Relaxed surfaces of Ti3W2MoB4 (Amm2)

Miller indices refer to the conventional cell with roughly a = 3.2 Å, b = 8.4 Å, c = 8.4 Å. A slab's termination, or an adsorbate's site, needn't be the most stable one. Unless it was free, the lattice is the bulk crystal's, which may come from another functional.

A (131) slab (20 B, 5 Mo, 15 Ti and 10 W atoms), relaxed in r2SCAN with the first 29 atoms held:
50
Lattice="6.7832 0 0 -3.0134 8.1888 0 0 0 24.3435" pbc="T T F"
Ti 6.702 0.004 6.19
B 4.285 5.903 6.26
B 1.559 3.631 6.442
Ti -0.649 4.374 6.491
W -0.575 7.087 6.509
Ti 2.753 1.6 6.62
B 0.536 2.316 6.746
B 4.531 0.001 6.883
Mo 1.884 5.893 6.947
W 3.605 3.995 7.445
Ti 5.32 1.93 8.103
B 2.692 7.768 8.193
B 0.042 5.579 8.335
W 1.001 0.791 8.504
Ti -2.206 6.305 8.508
Ti 1.189 3.481 8.691
B -1.082 4.209 8.74
B 3.08 2.021 8.893
Mo 0.428 7.864 8.915
W 2.136 5.853 9.568
B 4.228 1.493 10.237
Ti 3.842 3.839 10.224
B -1.431 7.485 10.37
Ti 6.103 0.019 10.513
W -0.492 2.714 10.59
Ti -0.293 5.416 10.668
B 4.219 6.129 10.813
B 1.579 3.939 10.945
Mo 1.965 1.594 10.957
W 0.659 7.77 11.638
B 2.73 3.389 12.291
Ti 2.348 5.76 12.286
B 0.119 1.217 12.433
Ti 4.639 1.94 12.523
W 4.806 4.64 12.655
Ti -1.787 7.345 12.673
B 2.734 8.032 12.882
Mo 0.498 3.498 13.038
B 0.095 5.889 12.985
W 2.179 1.508 13.845
B 1.276 5.334 14.444
Ti 0.863 7.676 14.353
Ti 3.157 3.886 14.524
B 5.396 3.103 14.617
Ti -0.32 0.994 14.723
W 3.341 6.535 14.722
B 4.259 1.804 14.787
Mo -1.002 5.468 14.864
B -1.458 7.726 14.94
W 0.675 3.469 15.536

A (131) slab (20 B, 5 Mo, 15 Ti and 10 W atoms), relaxed in r2SCAN with the first 23 atoms held:
50
Lattice="6.7832 0 0 -3.0134 8.1888 0 0 0 24.3435" pbc="T T F"
W 0.678 3.464 6.305
B -1.457 7.718 6.879
B 4.257 1.795 7.033
Mo -0.995 5.453 6.978
Ti -0.32 0.982 7.118
W 3.341 6.525 7.116
B 5.399 3.091 7.219
Ti 3.162 3.881 7.317
B 1.278 5.324 7.409
Ti 0.865 7.665 7.488
W 2.178 1.5 7.993
Mo 0.5 3.489 8.806
B 0.105 5.877 8.858
B 2.732 8.02 8.962
Ti -1.774 7.324 9.124
W 4.811 4.622 9.202
Ti 4.622 1.927 9.279
B 0.102 1.204 9.421
B 2.748 3.401 9.555
Ti 2.362 5.746 9.568
W 0.656 7.761 10.224
Mo 1.965 1.594 10.886
B 1.579 3.939 10.899
B 4.215 6.126 11.013
Ti -0.302 5.406 11.176
Ti 6.102 0.014 11.329
W -0.504 2.704 11.261
B -1.434 7.488 11.466
B 4.227 1.492 11.628
Ti 3.842 3.82 11.615
W 2.135 5.84 12.281
Mo 0.425 7.856 12.93
B 3.075 2.015 12.958
B -1.087 4.201 13.105
Ti 1.185 3.473 13.154
W 0.998 0.783 13.34
Ti -2.209 6.297 13.331
B 0.038 5.57 13.508
Ti 5.316 1.922 13.749
B 2.689 7.76 13.651
W 3.601 3.988 14.4
Mo 1.88 5.884 14.897
B 1.514 8.181 14.963
B 0.532 2.308 15.1
Ti 2.748 1.592 15.227
W -0.579 7.079 15.334
B 1.556 3.624 15.403
Ti -0.652 4.367 15.354
B 4.282 5.896 15.581
Ti 3.685 8.183 15.656

A (131) slab with H added as an adsorbate (20 B, 1 H, 5 Mo, 15 Ti and 10 W atoms), relaxed in r2SCAN with the first 23 atoms held:
51
Lattice="6.7832 0 0 -3.0134 8.1888 0 0 0 24.3435" pbc="T T F"
W 0.678 3.464 6.305
B -1.457 7.718 6.879
B 4.257 1.795 7.033
Mo -0.995 5.453 6.978
Ti -0.32 0.982 7.118
W 3.341 6.525 7.116
B 5.399 3.091 7.219
Ti 3.162 3.881 7.317
B 1.278 5.324 7.409
Ti 0.865 7.665 7.488
W 2.178 1.5 7.993
Mo 0.5 3.489 8.806
B 0.105 5.877 8.858
B 2.732 8.02 8.962
Ti -1.774 7.324 9.124
W 4.811 4.622 9.202
Ti 4.622 1.927 9.279
B 0.102 1.204 9.421
B 2.748 3.401 9.555
Ti 2.362 5.746 9.568
W 0.656 7.761 10.224
Mo 1.965 1.594 10.886
B 1.579 3.939 10.899
B 4.217 6.126 11.013
Ti -0.302 5.405 11.177
Ti 6.102 0.014 11.328
W -0.506 2.7 11.26
B -1.432 7.486 11.465
B 4.225 1.489 11.633
Ti 3.842 3.82 11.615
W 2.133 5.842 12.281
Mo 0.42 7.85 12.932
B 3.075 2.014 12.966
Ti 1.184 3.468 13.147
B -1.089 4.198 13.1
W 0.997 0.783 13.335
Ti -2.208 6.297 13.325
B 0.041 5.56 13.509
B 2.685 7.761 13.657
Ti 5.306 1.918 13.757
W 3.599 3.995 14.392
Mo 1.873 5.9 14.894
B 1.504 8.179 14.973
B 0.511 2.325 15.077
Ti 2.72 1.596 15.235
B 1.548 3.634 15.388
Ti -0.658 4.367 15.352
W -0.598 7.104 15.359
B 4.273 5.875 15.561
Ti 3.704 8.184 15.653
H 1.82 0.192 16.565

A (131) slab with H added as an adsorbate (20 B, 1 H, 5 Mo, 15 Ti and 10 W atoms), relaxed in r2SCAN with the first 29 atoms held:
51
Lattice="6.7832 0 0 -3.0134 8.1888 0 0 0 24.3435" pbc="T T F"
Ti 6.702 0.004 6.19
B 4.285 5.903 6.26
B 1.559 3.631 6.442
Ti -0.649 4.374 6.491
W -0.575 7.087 6.509
Ti 2.753 1.6 6.62
B 0.536 2.316 6.746
B 4.531 0.001 6.883
Mo 1.884 5.893 6.947
W 3.605 3.995 7.445
Ti 5.32 1.93 8.103
B 2.692 7.768 8.193
B 0.042 5.579 8.335
W 1.001 0.791 8.504
Ti -2.206 6.305 8.508
Ti 1.189 3.481 8.691
B -1.082 4.209 8.74
B 3.08 2.021 8.893
Mo 0.428 7.864 8.915
W 2.136 5.853 9.568
B 4.228 1.493 10.237
Ti 3.842 3.839 10.224
B -1.431 7.485 10.37
Ti 6.103 0.019 10.513
W -0.492 2.714 10.59
Ti -0.293 5.416 10.668
B 4.219 6.129 10.813
B 1.579 3.939 10.945
Mo 1.965 1.594 10.957
W 0.657 7.773 11.646
B 2.728 3.391 12.285
Ti 2.349 5.758 12.285
B 0.112 1.222 12.437
Ti 4.637 1.941 12.52
W 4.814 4.641 12.652
Ti -1.794 7.347 12.677
B 2.727 8.041 12.885
Mo 0.494 3.501 13.036
B 0.106 5.908 13.002
W 2.169 1.518 13.856
B 1.289 5.336 14.42
Ti 0.864 7.704 14.394
Ti 3.158 3.887 14.511
B 5.392 3.128 14.612
Ti -0.359 1.026 14.736
W 3.351 6.551 14.708
B 4.232 1.855 14.766
Mo -0.991 5.47 14.866
B -1.472 7.742 14.947
W 0.689 3.474 15.532
H 2.403 7.796 15.711

A (131) slab with OH added as an adsorbate (20 B, 1 H, 5 Mo, 1 O, 15 Ti and 10 W atoms), relaxed in r2SCAN with the first 23 atoms held:
52
Lattice="6.7832 0 0 -3.0134 8.1888 0 0 0 24.3435" pbc="T T F"
W 0.678 3.464 6.305
B -1.457 7.718 6.879
B 4.257 1.795 7.033
Mo -0.995 5.453 6.978
Ti -0.32 0.982 7.118
W 3.341 6.525 7.116
B 5.399 3.091 7.219
Ti 3.162 3.881 7.317
B 1.278 5.324 7.409
Ti 0.865 7.665 7.488
W 2.178 1.5 7.993
Mo 0.5 3.489 8.806
B 0.105 5.877 8.858
B 2.732 8.02 8.962
Ti -1.774 7.324 9.124
W 4.811 4.622 9.202
Ti 4.622 1.927 9.279
B 0.102 1.204 9.421
B 2.748 3.401 9.555
Ti 2.362 5.746 9.568
W 0.656 7.761 10.224
Mo 1.965 1.594 10.886
B 1.579 3.939 10.899
B 4.216 6.125 11.012
Ti -0.303 5.406 11.175
Ti 6.102 0.013 11.33
W -0.508 2.699 11.259
B -1.431 7.488 11.466
B 4.225 1.487 11.634
Ti 3.841 3.818 11.616
W 2.134 5.844 12.279
Mo 0.419 7.851 12.936
B 3.074 2.011 12.969
Ti 1.187 3.471 13.134
B -1.092 4.193 13.092
W 0.996 0.781 13.346
Ti -2.206 6.288 13.324
B 0.038 5.566 13.508
B 2.689 7.759 13.664
Ti 5.302 1.914 13.768
W 3.595 3.989 14.392
Mo 1.874 5.901 14.891
B 0.483 2.356 15.034
B 1.523 8.179 14.976
Ti 2.692 1.59 15.26
Ti -0.651 4.369 15.341
W -0.576 7.068 15.35
B 1.543 3.638 15.379
B 4.273 5.856 15.551
Ti 3.728 8.173 15.67
O 1.789 0.349 16.789
H 1.99 0.213 17.72

A (131) slab with OH added as an adsorbate (20 B, 1 H, 5 Mo, 1 O, 15 Ti and 10 W atoms), relaxed in r2SCAN with the first 29 atoms held:
52
Lattice="6.7832 0 0 -3.0134 8.1888 0 0 0 24.3435" pbc="T T F"
Ti 6.702 0.004 6.19
B 4.285 5.903 6.26
B 1.559 3.631 6.442
Ti -0.649 4.374 6.491
W -0.575 7.087 6.509
Ti 2.753 1.6 6.62
B 0.536 2.316 6.746
B 4.531 0.001 6.883
Mo 1.884 5.893 6.947
W 3.605 3.995 7.445
Ti 5.32 1.93 8.103
B 2.692 7.768 8.193
B 0.042 5.579 8.335
W 1.001 0.791 8.504
Ti -2.206 6.305 8.508
Ti 1.189 3.481 8.691
B -1.082 4.209 8.74
B 3.08 2.021 8.893
Mo 0.428 7.864 8.915
W 2.136 5.853 9.568
B 4.228 1.493 10.237
Ti 3.842 3.839 10.224
B -1.431 7.485 10.37
Ti 6.103 0.019 10.513
W -0.492 2.714 10.59
Ti -0.293 5.416 10.668
B 4.219 6.129 10.813
B 1.579 3.939 10.945
Mo 1.965 1.594 10.957
W 0.662 7.768 11.634
B 2.729 3.393 12.292
Ti 2.344 5.757 12.285
B 0.118 1.209 12.453
Ti 4.646 1.942 12.519
W 4.807 4.641 12.659
Ti -1.787 7.343 12.673
B 2.741 8.019 12.889
Mo 0.491 3.488 13.026
B 0.1 5.878 12.987
W 2.185 1.498 13.817
Ti 0.88 7.677 14.332
B 1.275 5.326 14.425
B 5.383 3.125 14.548
Ti 3.129 3.868 14.537
W 3.358 6.542 14.712
B 4.243 1.819 14.761
Ti -0.309 0.982 14.857
Mo -0.973 5.455 14.877
B -1.429 7.706 14.922
W 0.643 3.376 15.574
O 0.184 1.8 16.758
H 0.893 1.299 17.179

A (131) slab with OH added as an adsorbate (20 B, 1 H, 5 Mo, 1 O, 15 Ti and 10 W atoms), relaxed in r2SCAN with the first 29 atoms held:
52
Lattice="6.7832 0 0 -3.0134 8.1888 0 0 0 24.3435" pbc="T T F"
Ti 6.702 0.004 6.19
B 4.285 5.903 6.26
B 1.559 3.631 6.442
Ti -0.649 4.374 6.491
W -0.575 7.087 6.509
Ti 2.753 1.6 6.62
B 0.536 2.316 6.746
B 4.531 0.001 6.883
Mo 1.884 5.893 6.947
W 3.605 3.995 7.445
Ti 5.32 1.93 8.103
B 2.692 7.768 8.193
B 0.042 5.579 8.335
W 1.001 0.791 8.504
Ti -2.206 6.305 8.508
Ti 1.189 3.481 8.691
B -1.082 4.209 8.74
B 3.08 2.021 8.893
Mo 0.428 7.864 8.915
W 2.136 5.853 9.568
B 4.228 1.493 10.237
Ti 3.842 3.839 10.224
B -1.431 7.485 10.37
Ti 6.103 0.019 10.513
W -0.492 2.714 10.59
Ti -0.293 5.416 10.668
B 4.219 6.129 10.813
B 1.579 3.939 10.945
Mo 1.965 1.594 10.957
W 0.66 7.769 11.637
B 2.723 3.389 12.299
Ti 2.343 5.758 12.291
B 0.117 1.217 12.437
Ti 4.635 1.941 12.527
W 4.803 4.639 12.661
Ti -1.784 7.339 12.68
B 2.734 8.033 12.886
Mo 0.484 3.495 12.979
B 0.094 5.869 12.991
W 2.176 1.518 13.847
Ti 0.87 7.668 14.345
B 1.252 5.298 14.413
Ti 3.134 3.87 14.544
B 5.429 3.112 14.601
Ti -0.307 1.011 14.725
W 3.343 6.534 14.723
B 4.278 1.802 14.776
Mo -0.995 5.457 14.881
B -1.452 7.721 14.938
W 0.7 3.442 15.666
O 1.064 3.163 17.485
H 1.636 2.644 18.052

A (113) slab (20 B, 5 Mo, 15 Ti and 10 W atoms), relaxed in r2SCAN with the first 23 atoms held:
50
Lattice="6.7832 0 0 2.908 8.2268 0 0 0 24.294" pbc="T T F"
W 2.508 3.89 6.304
Ti 0.744 1.897 6.851
B 3.154 7.787 6.875
B 5.982 5.536 6.999
W 5.128 0.818 7.102
Ti 8.16 6.335 7.121
B 7.134 4.219 7.203
Mo 4.872 3.476 7.374
B 2.997 2.033 7.455
Ti 5.586 7.875 7.482
W 3.894 5.861 7.992
B 1.874 1.469 8.826
Ti 2.211 3.858 8.788
B 7.431 7.541 8.938
Ti 0.019 0.009 9.108
W 6.578 2.718 9.185
Mo 6.354 5.434 9.255
B 8.617 6.146 9.405
Ti 4.148 1.591 9.547
B 4.49 3.946 9.545
W 5.377 7.795 10.205
B 3.357 3.412 10.868
Ti 3.708 5.771 10.857
B 6.017 1.22 10.98
Ti 1.493 1.927 11.139
W 8.052 4.648 11.229
Mo 7.835 7.353 11.296
B 3.317 8.058 11.443
Ti 5.626 3.521 11.587
B 5.984 5.859 11.604
W 3.954 1.496 12.242
B 4.851 5.341 12.923
Ti 5.186 7.696 12.884
B 7.494 3.143 13.032
Ti 3.004 3.859 13.118
Mo 6.407 1.057 13.278
W 2.754 6.585 13.304
B 1.897 1.751 13.47
B 7.448 7.819 13.64
Ti 7.112 5.423 13.718
W 5.406 3.379 14.383
Ti 3.742 1.478 14.927
B 6.269 7.393 14.923
B 2.299 5.035 15.046
Mo 1.191 2.951 15.188
Ti 4.524 5.772 15.173
W 1.32 0.252 15.293
B 3.354 3.755 15.403
B 6.166 1.485 15.552
Ti 8.507 7.427 15.604
